Relaxed structures from a DFT study of these cases:
- Sn on In's site with added H near the interface of amorphous Al2O3 on amorphous In3GaZn2O8
- Sn on In's site near the interface of amorphous Al2O3 on amorphous In3GaZn2O8

They can include metastable forms and reference structures, such as a clean host or a free molecule. Learned potentials proposed many of the starting structures, and made any amorphous part.

A periodic cell (Al52Ga10HIn29O158SnZn20, charge +1, net moment 1 μB), relaxed in r2SCAN:
271
Lattice="11 0 0 0 11 0 0 0 26.1985" pbc="T T T"
O 7.525 9.486 0.245
O 0.314 10.074 0.21
In 8.208 3.54 0.419
O 5.504 7.166 0.589
In 2.542 3.749 0.659
Zn 3.578 0.345 0.774
Zn 6.925 0.256 0.798
O 9.209 5.199 1.005
Ga 5.71 5.287 1.044
O 5.966 3.21 1.148
In 3.439 7.465 1.107
In 9.382 9.111 1.08
O 1.292 7.742 1.156
O 3.836 5.226 1.428
In 0.083 6.025 1.431
Zn 0.033 2.414 1.64
O 9.163 2.246 1.703
O 3.259 9.678 1.738
O 3.281 2.035 1.922
Zn 1.321 9.719 1.97
O 1.025 3.975 2.28
O 5.849 0.122 2.421
O 9.457 7.496 2.408
O 0.855 0.786 2.577
O 8.862 10.519 2.579
O 6.519 5.65 2.743
Zn 8.457 5.739 2.725
In 5.324 2.129 2.791
O 3.925 7.271 3.171
Zn 4.109 5.192 3.428
Ga 10.322 0.082 3.542
Ga 2.334 1.531 3.487
Zn 8.868 2.737 3.531
O 0.575 6.505 3.623
In 4.273 9.456 3.572
O 0.258 9.438 3.668
O 7.155 1.978 3.934
O 9.44 4.513 4.021
Ga 10.214 7.739 4.117
In 7.265 10.708 4.131
O 4.698 3.526 4.218
O 6.147 8.935 4.221
O 3.553 0.368 4.291
In 0.642 4.431 4.338
Zn 2.309 7.122 4.311
O 10.046 1.522 4.608
In 6.405 6.892 4.562
O 2.648 5.285 4.844
O 1.772 2.563 4.914
O 8.546 7.13 4.999
O 2.936 8.718 5.246
Zn 1.174 9.497 5.435
In 6.319 2.888 5.621
O 8.871 10.179 5.55
O 6.856 4.999 5.681
O 10.852 8.087 5.924
Zn 4.346 0.48 6.05
O 6.38 0.501 5.997
In 8.959 5.011 6.069
In 3.162 3.86 6.18
O 0.098 4.848 6.338
O 5.163 6.919 6.272
In 9.157 1.061 6.467
Zn 1.189 1.566 6.552
O 4.534 2.351 6.632
O 8.134 2.971 6.76
In 8.878 8.405 6.787
O 1.183 10.637 6.95
Zn 0.384 6.566 7.112
In 3.872 8.224 7.124
Zn 5.886 5.48 7.321
O 10.616 1.988 7.529
O 4.357 10.266 7.628
O 9.345 6.457 7.684
O 2.136 2.837 7.769
O 1.771 7.754 7.939
O 7.203 8.759 7.953
In 6.473 10.772 8.005
O 4.205 4.684 8.088
Ga 0.919 9.457 8.315
O 8.378 0.584 8.401
In 4.02 2.532 8.709
In 7.79 2.792 8.84
O 5.962 1.704 8.983
O 6.859 4.877 8.961
O 10.192 9.204 9.007
In 0.398 3.039 9.081
O 4.421 7.94 9.228
Zn 8.677 5.679 9.314
O 9.474 3.908 9.748
In 6.643 8.047 9.809
In 3.993 10.065 9.819
Zn 2.307 7.504 9.871
O 1.868 9.638 9.918
O 3.323 1.043 9.994
In 4.823 5.26 10.027
In 9.344 0.063 10.165
O 6.129 10.064 10.273
O 10.907 1.373 10.414
O 1.775 3.804 10.457
Zn 1.568 0.485 10.648
O 8.571 7.203 10.624
Ga 10.204 8.129 10.605
O 0.55 6.913 10.695
O 4.607 3.307 10.785
O 7.971 1.685 10.889
Zn 5.957 1.787 10.977
O 3.236 6.327 11.147
O 6.071 6.483 11.212
Ga 2.981 2.861 11.61
In 9.181 3.068 11.745
O 9.946 9.632 11.724
In 1.402 5.351 11.863
O 3.891 9.441 11.987
O 2.189 1.343 12.348
Zn 7.836 6.425 12.348
In 4.615 7.447 12.321
Zn 5.829 10.226 12.314
O 5.425 1.028 12.659
O 10.927 3.419 12.662
O 7.985 4.505 12.724
O 6.554 8.528 12.837
O 2.786 4.143 12.954
O 10.111 0.882 13.457
Ga 0.825 1.672 13.495
Ga 10.585 10.007 13.472
In 2.667 9.516 13.648
O 0.741 8.503 13.734
O 0.475 5.74 13.77
Ga 5.919 1.728 14.246
O 5.557 3.578 14.167
O 8.454 7.019 14.153
O 3.815 7.693 14.166
Al 7.309 4.015 14.281
Al 10.929 4.161 14.262
O 7.716 2.27 14.455
Zn 3.812 4.273 14.486
O 1.263 10.934 14.45
Sn 7.499 8.719 14.6
Al 0.52 7.12 14.816
O 6.495 10.451 14.81
O 0.958 2.869 14.873
O 9.366 9.774 14.906
H 5.191 7.808 15.032
O 9.518 4.357 15.282
In 9.156 1.089 15.385
O 7.123 5.284 15.51
O 5.894 7.638 15.73
Al 8.823 5.992 15.764
O 2.934 9.356 15.765
Al 3.326 7.59 15.937
O 5.272 1.478 16.025
O 4.017 5.817 15.957
O 1.78 6.725 15.974
O 10.197 7.234 15.988
Al 1.73 10.549 16.205
O 3.045 3.51 16.307
Al 6.202 0.023 16.457
Al 5.699 5.76 16.466
Al 9.796 8.888 16.481
Al 1.214 2.61 16.642
Al 2.325 5.146 16.7
O 8.067 8.539 16.681
O 10.396 2.057 16.796
O 7.887 0.349 16.916
O 2.076 1.105 16.858
O 0.269 9.775 16.947
Al 4.532 2.799 17.023
O 0.655 4.338 17.021
Al 9.761 3.726 17.227
O 5.631 4.151 17.375
O 5.453 9.725 17.376
O 8.811 5.272 17.514
Al 6.563 8.278 17.546
O 8.027 2.898 17.743
O 3.712 7.744 17.792
O 6.488 6.49 17.943
Al 7.264 4.444 18.074
O 2.578 10.259 18.28
Al 7.889 1.294 18.409
O 2.496 5.332 18.438
Al 4.04 9.375 18.365
O 4.137 1.98 18.498
O 1.406 2.599 18.717
Al 0.831 9.669 18.697
Al 2.494 1.101 18.757
Al 2.64 6.965 18.991
O 6.4 0.618 19.118
O 10.177 3.565 19.102
Al 1.042 4.405 19.078
O 1.274 8.027 19.138
O 10.104 9.149 19.229
O 6.817 8.565 19.28
O 9.278 0.954 19.427
O 0.012 5.812 19.438
O 0.753 0.274 19.519
Al 10.827 1.915 19.485
Al 7.162 6.808 19.707
O 7.449 4.79 19.826
Al 9.395 5.083 19.902
Al 10.603 7.484 19.901
Al 5.014 1.553 20.01
O 8.876 6.853 20.02
O 4.49 9.355 20.134
Al 6.329 10.003 20.318
Al 9.425 10.394 20.268
O 3.267 0.902 20.469
O 3.387 6.809 20.561
O 1.789 4.338 20.878
O 5.875 6.408 20.871
O 5.888 2.844 20.966
O 7.922 10.259 21.079
O 0.397 1.962 21.224
Al 6.079 4.649 21.318
Al 4.789 7.778 21.336
O 5.519 0.377 21.373
Al 0.919 0.25 21.451
O 1.995 9.831 21.501
Al 3.722 10.464 21.508
O 9.787 4.671 21.59
Al 2.889 5.515 21.646
O 0.084 7.481 21.613
O 10.379 10.444 21.719
O 6.13 8.811 21.966
Al 1.31 3.134 22.085
O 4.308 4.586 22.19
Al 6.479 1.684 22.326
Al 1.63 8.196 22.386
Al 0.041 5.797 22.501
O 3.569 8.349 22.577
O 8.134 2.321 22.693
Al 7.503 9.611 22.672
O 7.13 4.879 22.813
O 1.825 6.343 22.783
O 2.699 2.461 23.012
Al 8.781 4.147 22.964
O 0.57 4.088 23.324
O 3.921 10.944 23.296
O 0.977 0.46 23.396
Al 10.404 10.04 23.422
Al 4.092 3.425 23.517
O 8.931 8.939 23.472
O 6.947 0.108 23.55
O 5.533 2.408 23.682
O 9.728 5.916 23.729
Al 2.598 0.901 23.878
O 0.695 8.846 23.857
O 4.944 6.475 23.995
Al 6.483 5.786 24.218
Al 4.076 7.935 24.21
Al 8.551 1.59 24.277
Al 9.176 7.407 24.412
Al 5.348 10.823 24.357
O 9.801 0.359 24.564
O 9.304 3.389 24.599
O 7.479 7.141 24.829
O 5.317 9.119 24.822
Al 0.037 3.861 24.972
O 3.96 3.408 25.299
O 2.75 8.043 25.341
Al 0.488 0.616 25.381
O 2.303 0.624 25.551
O 7.422 1.81 25.643
Al 5.644 2.608 25.587
O 6.524 4.625 25.557
Al 0.959 8.418 25.623
O 5.142 0.787 25.834
O 10.207 7.778 25.785
Al 6.486 8.235 25.83
O 0.418 2.342 25.865
O 0.986 4.965 25.97

A periodic cell (Al52Ga10HIn29O158SnZn20, charge +1, net moment 1 μB), relaxed in r2SCAN:
271
Lattice="11 0 0 0 11 0 0 0 26.1985" pbc="T T T"
O 7.535 9.489 0.246
O 0.327 10.072 0.203
In 8.209 3.547 0.42
In 2.539 3.746 0.65
O 5.505 7.157 0.572
Zn 3.605 0.346 0.79
Zn 6.963 0.264 0.826
O 9.207 5.21 0.99
Ga 5.705 5.279 1.043
In 3.446 7.46 1.108
In 9.392 9.119 1.083
O 5.972 3.215 1.152
O 1.302 7.74 1.159
O 3.832 5.222 1.419
In 0.081 6.031 1.431
Zn 0.027 2.427 1.637
O 9.16 2.254 1.708
O 3.261 9.675 1.734
O 3.279 2.046 1.914
Zn 1.326 9.732 1.961
O 1.018 3.986 2.272
O 5.837 0.132 2.416
O 9.43 7.504 2.404
O 0.842 0.796 2.563
O 8.835 10.547 2.556
O 6.509 5.651 2.739
Zn 8.44 5.749 2.706
In 5.318 2.137 2.794
O 3.93 7.26 3.166
Zn 4.098 5.189 3.422
Ga 10.299 0.106 3.519
Ga 2.32 1.546 3.47
Zn 8.851 2.748 3.534
O 0.549 6.512 3.615
O 0.217 9.448 3.622
In 4.266 9.46 3.57
O 7.146 1.984 3.94
O 9.418 4.527 4.005
Ga 10.179 7.741 4.113
In 7.242 10.714 4.133
O 4.683 3.528 4.216
O 6.139 8.934 4.202
O 3.529 0.374 4.269
In 0.62 4.434 4.325
Zn 2.293 7.121 4.28
O 10.038 1.533 4.609
In 6.384 6.893 4.563
O 2.624 5.292 4.828
O 1.752 2.577 4.889
O 8.518 7.136 5.004
O 2.928 8.714 5.206
Zn 1.164 9.498 5.351
O 8.838 10.188 5.543
In 6.297 2.881 5.632
O 6.82 4.996 5.685
O 10.833 8.104 5.896
Zn 4.275 0.508 6.041
O 6.316 0.509 5.974
In 8.925 5.024 6.049
In 3.132 3.882 6.177
O 0.064 4.824 6.327
O 5.143 6.936 6.274
In 9.127 1.067 6.46
Zn 1.167 1.57 6.512
O 4.498 2.372 6.634
O 8.128 2.973 6.763
In 8.856 8.431 6.808
O 1.269 10.64 6.849
Zn 0.359 6.562 7.062
In 3.836 8.242 7.102
Zn 5.832 5.478 7.319
O 10.628 1.805 7.603
O 4.282 10.296 7.619
O 2.084 2.855 7.725
O 9.331 6.461 7.659
O 1.746 7.752 7.882
O 7.139 8.791 7.944
In 6.389 10.792 7.986
O 4.147 4.712 8.09
Ga 0.906 9.475 8.192
O 8.297 0.585 8.376
In 3.953 2.558 8.709
O 10.141 9.19 8.783
In 7.738 2.781 8.855
O 5.897 1.7 8.968
O 6.796 4.851 8.951
In 0.35 3.029 9.066
Zn 8.635 5.598 9.241
O 4.327 7.99 9.219
O 9.428 3.853 9.708
Zn 2.25 7.49 9.817
In 6.52 8.091 9.786
O 1.76 9.672 9.836
In 3.877 10.112 9.8
O 3.201 1.101 10.025
In 4.793 5.234 10.049
In 9.27 0.073 10.114
Ga 10.136 8.049 10.302
O 5.994 10.101 10.297
O 1.79 3.726 10.397
O 8.482 7.198 10.427
O 10.787 1.41 10.482
O 0.502 6.901 10.638
Zn 1.425 0.447 10.672
O 4.594 3.285 10.758
O 7.923 1.674 10.9
Zn 5.946 1.812 10.979
O 3.171 6.309 11.097
O 6 6.534 11.21
O 9.908 9.519 11.506
Ga 2.949 2.732 11.559
In 9.276 2.902 11.83
In 1.377 5.287 11.828
O 3.689 9.466 11.975
Zn 7.854 6.368 12.136
In 4.465 7.472 12.297
Zn 5.574 10.32 12.325
O 2.094 1.249 12.351
O 10.824 3.972 12.499
O 5.318 1.153 12.691
O 7.97 4.528 12.672
O 2.83 4.061 12.856
O 6.225 8.614 12.889
Ga 10.033 8.972 13.246
O 10.016 1.393 13.387
O 8.685 7.642 13.501
Ga 0.841 1.427 13.636
In 2.521 9.518 13.683
O 0.678 8.375 13.803
O 0.88 5.661 14.017
O 3.618 7.629 14.15
Al 7.304 4.12 14.231
Al 0.008 4.171 14.218
Ga 5.88 1.851 14.261
O 5.549 3.735 14.266
Zn 3.731 4.319 14.432
O 7.657 2.385 14.519
Sn 7.344 8.8 14.526
O 1.3 10.934 14.619
O 1.012 2.85 14.789
O 9.356 9.871 14.784
O 6.487 10.575 14.78
H 5.115 7.762 14.903
Al 0.645 7.046 14.968
In 9.153 1.125 15.278
O 9.639 4.37 15.328
O 7.29 5.529 15.378
O 5.833 7.672 15.603
O 2.987 9.363 15.796
O 10.114 7.235 15.878
O 5.269 1.524 16.036
O 4.045 5.847 15.985
Al 8.952 5.868 15.993
Al 3.363 7.613 15.99
O 3.066 3.538 16.293
O 1.79 6.817 16.257
Al 9.779 8.967 16.333
Al 1.79 10.544 16.315
Al 6.215 0.077 16.445
Al 5.777 5.811 16.395
Al 1.25 2.613 16.56
O 8.043 8.562 16.553
O 10.448 2.02 16.751
Al 2.372 5.16 16.758
O 7.926 0.336 16.878
O 2.122 1.143 16.912
Al 4.558 2.85 17.012
O 0.261 9.734 16.966
O 0.707 4.302 17.075
Al 9.822 3.621 17.291
O 5.737 4.184 17.269
O 5.485 9.75 17.361
O 8.843 5.178 17.617
Al 6.613 8.339 17.559
O 8.067 2.836 17.77
O 3.79 7.752 17.844
O 6.543 6.555 17.882
Al 7.282 4.346 18.132
O 2.58 10.256 18.258
Al 7.942 1.223 18.404
Al 4.069 9.396 18.372
O 4.191 2.056 18.513
O 2.564 5.307 18.497
Al 0.821 9.644 18.724
Al 2.534 1.133 18.773
O 1.439 2.588 18.823
Al 2.685 6.965 19.008
O 6.433 0.599 19.116
O 10.192 3.516 19.14
Al 1.099 4.381 19.115
O 1.307 8.014 19.168
O 6.887 8.591 19.281
O 10.129 9.122 19.294
O 9.319 0.914 19.439
O 0.036 5.783 19.428
Al 10.871 1.885 19.54
O 0.779 0.245 19.564
Al 7.186 6.813 19.686
O 7.442 4.776 19.839
Al 9.426 5.057 19.909
Al 10.636 7.456 19.916
Al 5.057 1.554 20.01
O 8.9 6.821 20.003
O 4.527 9.359 20.137
Al 6.36 10.003 20.342
Al 9.454 10.371 20.31
O 3.333 0.881 20.443
O 3.404 6.815 20.595
O 5.896 6.415 20.848
O 1.796 4.348 20.924
O 5.917 2.845 20.972
O 7.945 10.265 21.112
O 0.409 1.938 21.281
Al 6.092 4.654 21.326
O 5.558 0.38 21.383
Al 4.812 7.773 21.355
Al 0.928 0.229 21.496
O 2.022 9.835 21.525
Al 3.752 10.458 21.519
O 9.807 4.664 21.602
O 0.112 7.45 21.626
Al 2.909 5.519 21.677
O 10.393 10.427 21.765
O 6.158 8.807 21.971
Al 1.327 3.127 22.112
O 4.332 4.58 22.194
Al 6.503 1.686 22.333
Al 1.653 8.191 22.402
Al 0.07 5.783 22.525
O 3.595 8.369 22.586
O 8.155 2.32 22.701
Al 7.521 9.609 22.698
O 7.148 4.884 22.814
O 1.855 6.346 22.822
O 2.722 2.447 23.015
Al 8.795 4.143 22.973
O 0.589 4.086 23.344
O 3.951 10.951 23.305
O 1 0.446 23.434
Al 4.112 3.415 23.518
O 8.941 8.925 23.498
Al 10.41 10.023 23.463
O 6.975 0.11 23.572
O 5.554 2.406 23.686
O 9.746 5.903 23.744
Al 2.626 0.896 23.9
O 0.706 8.83 23.867
O 4.967 6.49 23.956
Al 6.494 5.786 24.219
Al 4.096 7.942 24.217
Al 8.558 1.581 24.288
Al 9.19 7.39 24.432
Al 5.373 10.829 24.373
O 9.812 0.358 24.583
O 9.312 3.386 24.608
O 7.493 7.13 24.845
O 5.339 9.121 24.826
Al 0.038 3.869 24.986
O 3.969 3.407 25.296
O 2.768 8.043 25.344
Al 0.51 0.621 25.387
O 6.519 4.617 25.549
O 2.325 0.632 25.573
Al 5.654 2.609 25.593
Al 0.976 8.41 25.63
O 7.433 1.81 25.655
O 5.156 0.794 25.843
O 10.221 7.772 25.799
Al 6.502 8.233 25.838
O 0.435 2.349 25.869
O 0.989 4.976 25.971

A periodic cell (Al52Ga10HIn29O158SnZn20, charge +2), relaxed in r2SCAN:
271
Lattice="11 0 0 0 11 0 0 0 26.1985" pbc="T T T"
O 7.546 9.484 0.246
O 0.344 10.073 0.211
In 8.238 3.525 0.415
In 2.561 3.741 0.644
O 5.541 7.159 0.614
Zn 6.951 0.248 0.811
Zn 3.617 0.334 0.776
O 9.234 5.187 1.008
Ga 5.73 5.272 1.048
In 3.471 7.45 1.106
In 9.404 9.121 1.078
O 5.988 3.197 1.154
O 1.324 7.736 1.169
O 3.856 5.213 1.423
In 0.097 6.033 1.424
Zn 0.053 2.434 1.625
O 9.189 2.235 1.709
O 3.279 9.668 1.735
O 3.299 2.036 1.911
Zn 1.344 9.722 1.957
O 1.047 3.98 2.283
O 5.847 0.114 2.425
O 9.441 7.501 2.403
O 0.863 0.796 2.556
O 8.849 10.533 2.567
Zn 8.455 5.744 2.703
In 5.332 2.126 2.788
O 6.525 5.628 2.757
O 3.955 7.25 3.173
Zn 4.103 5.172 3.417
Ga 10.324 0.113 3.493
Ga 2.336 1.544 3.461
Zn 8.87 2.742 3.523
O 0.559 6.512 3.626
O 0.231 9.449 3.621
In 4.289 9.46 3.558
O 7.164 1.979 3.931
O 9.434 4.517 4.009
Ga 10.186 7.745 4.107
In 7.26 10.704 4.123
O 4.686 3.512 4.222
O 6.146 8.931 4.23
O 3.531 0.364 4.269
In 0.634 4.433 4.325
Zn 2.309 7.116 4.264
O 10.052 1.519 4.607
In 6.384 6.884 4.552
O 2.64 5.29 4.839
O 1.764 2.57 4.886
O 8.521 7.129 5
O 2.94 8.709 5.2
Zn 1.176 9.493 5.343
In 6.314 2.87 5.62
O 8.825 10.179 5.563
O 6.829 4.984 5.684
O 10.829 8.113 5.895
Zn 4.286 0.502 6.028
O 6.325 0.51 5.957
In 8.933 5.021 6.037
In 3.154 3.853 6.155
O 0.071 4.818 6.331
O 5.167 6.93 6.284
In 9.142 1.06 6.451
Zn 1.173 1.56 6.498
O 4.523 2.359 6.638
O 8.137 2.961 6.763
In 8.849 8.422 6.798
O 1.284 10.633 6.842
Zn 0.366 6.564 7.034
In 3.85 8.245 7.079
Zn 5.839 5.454 7.311
O 10.642 1.792 7.6
O 9.333 6.462 7.644
O 4.308 10.292 7.609
O 2.103 2.84 7.712
O 1.749 7.759 7.855
O 7.144 8.791 7.956
In 6.404 10.787 7.954
O 4.17 4.686 8.095
Ga 0.907 9.478 8.186
O 8.308 0.564 8.359
In 3.969 2.534 8.703
In 7.749 2.764 8.849
O 10.147 9.205 8.796
O 6.812 4.835 8.949
O 5.913 1.671 8.97
In 0.378 3.027 9.048
Zn 8.658 5.584 9.217
O 4.332 8.001 9.188
O 9.45 3.843 9.668
Zn 2.23 7.48 9.77
In 6.495 8.081 9.775
O 1.765 9.665 9.827
In 3.895 10.088 9.798
O 3.235 1.065 9.994
In 4.82 5.191 10.046
In 9.301 0.071 10.083
Ga 10.118 8.067 10.322
O 1.816 3.741 10.376
O 8.465 7.197 10.386
O 6.007 10.069 10.367
O 10.822 1.398 10.456
O 0.483 6.913 10.611
Zn 1.472 0.463 10.654
O 4.623 3.244 10.771
O 7.952 1.66 10.856
Zn 5.964 1.73 10.977
O 3.152 6.273 10.998
O 5.958 6.55 11.184
O 9.79 9.527 11.503
Ga 2.957 2.787 11.563
In 9.301 2.893 11.785
In 1.379 5.317 11.818
Zn 7.843 6.323 12.044
O 3.676 9.473 11.952
O 2.129 1.299 12.329
In 4.34 7.415 12.294
O 10.857 3.973 12.425
Zn 5.553 10.246 12.382
O 7.958 4.502 12.553
O 5.472 1.101 12.749
O 2.871 4.112 12.857
O 6.014 8.484 13.01
O 10.037 1.403 13.326
Ga 9.878 9.056 13.284
O 8.589 7.654 13.463
Ga 0.862 1.469 13.606
In 2.439 9.51 13.622
O 0.562 8.448 13.719
O 0.839 5.705 13.975
O 3.253 7.509 14.007
Al 10.947 4.233 14.144
Ga 5.923 2.054 14.219
Al 7.558 4.22 14.243
O 5.693 3.896 14.254
Zn 3.824 4.462 14.383
O 7.722 2.421 14.518
Sn 7.043 8.186 14.643
O 1.318 10.979 14.589
H 7.621 10.469 14.747
O 0.902 2.894 14.771
O 9.348 9.998 14.819
Al 0.745 7.133 14.903
O 6.661 10.295 14.862
O 9.395 4.52 14.969
In 9.271 1.216 15.278
O 7.263 5.845 15.268
O 3.067 9.399 15.695
O 10.173 7.297 15.806
O 5.301 1.515 15.937
O 4.022 5.783 15.899
Al 8.993 5.972 15.935
Al 3.549 7.637 15.85
O 5.574 7.681 15.941
O 1.867 6.893 16.222
O 3.021 3.538 16.279
Al 9.75 9.001 16.287
Al 1.836 10.543 16.278
Al 5.727 5.824 16.41
Al 6.237 0.093 16.479
Al 1.251 2.669 16.538
O 8.013 8.432 16.53
Al 2.336 5.206 16.705
O 7.942 0.412 16.845
O 10.431 2.095 16.782
O 2.082 1.164 16.88
Al 4.546 2.847 16.943
O 0.268 9.748 16.923
O 0.632 4.356 17.011
O 5.768 4.161 17.177
O 5.49 9.813 17.397
Al 9.816 3.627 17.458
O 8.868 5.179 17.49
Al 6.503 8.254 17.534
O 3.838 7.756 17.849
O 8.072 2.905 17.855
O 6.587 6.414 17.951
Al 7.271 4.458 18.127
O 2.58 10.264 18.188
Al 7.963 1.264 18.404
O 4.216 2.043 18.445
Al 4.064 9.407 18.361
O 2.543 5.323 18.453
Al 2.537 1.149 18.725
Al 0.821 9.652 18.673
O 1.44 2.62 18.789
Al 2.696 6.981 18.966
O 6.462 0.62 19.098
O 10.215 3.537 19.226
Al 1.125 4.408 19.15
O 1.321 8.035 19.159
O 6.841 8.553 19.248
O 10.138 9.132 19.269
O 9.348 0.927 19.426
O 0.036 5.792 19.45
O 0.809 0.249 19.55
Al 10.905 1.885 19.558
Al 7.209 6.815 19.721
O 7.505 4.793 19.865
Al 10.662 7.478 19.924
Al 5.079 1.575 19.966
Al 9.441 5.081 20.006
O 8.922 6.847 20.046
O 4.521 9.381 20.131
Al 6.367 10 20.308
Al 9.473 10.378 20.291
O 3.356 0.909 20.391
O 3.413 6.81 20.561
O 1.83 4.346 20.922
O 5.909 6.415 20.872
O 5.926 2.863 20.955
O 7.958 10.243 21.073
O 0.451 1.936 21.283
Al 6.105 4.662 21.346
Al 4.808 7.789 21.32
O 5.574 0.397 21.355
Al 0.951 0.222 21.493
O 2.07 9.852 21.54
Al 3.784 10.512 21.485
O 0.144 7.46 21.635
O 9.839 4.666 21.663
Al 2.933 5.533 21.672
O 10.411 10.426 21.752
O 6.158 8.817 21.948
Al 1.365 3.126 22.119
O 4.35 4.592 22.205
Al 6.508 1.698 22.315
Al 1.687 8.192 22.406
Al 0.103 5.792 22.565
O 3.61 8.309 22.592
O 8.166 2.313 22.698
Al 7.537 9.599 22.668
O 7.168 4.879 22.832
O 1.878 6.34 22.829
O 2.758 2.434 23.009
Al 8.804 4.117 22.997
O 3.98 10.944 23.285
O 1.014 0.446 23.433
O 0.637 4.081 23.358
Al 4.132 3.421 23.524
O 8.954 8.916 23.482
Al 10.426 10.013 23.451
O 6.998 0.102 23.556
O 5.577 2.412 23.683
O 9.794 5.903 23.792
Al 2.648 0.88 23.889
O 0.727 8.832 23.871
O 4.972 6.442 24.053
Al 6.519 5.774 24.243
Al 4.11 7.91 24.223
Al 8.554 1.542 24.276
Al 9.209 7.394 24.439
Al 5.395 10.806 24.359
O 9.827 0.341 24.578
O 9.334 3.367 24.613
O 5.355 9.101 24.819
O 7.515 7.126 24.852
Al 0.058 3.865 24.987
O 3.993 3.395 25.303
Al 0.529 0.615 25.375
O 2.785 8.042 25.354
O 2.345 0.616 25.562
Al 5.673 2.593 25.592
O 6.564 4.609 25.575
Al 0.995 8.414 25.634
O 7.447 1.794 25.655
O 5.175 0.772 25.832
O 10.239 7.779 25.809
Al 6.515 8.222 25.841
O 0.465 2.343 25.868
O 1.009 4.969 25.982
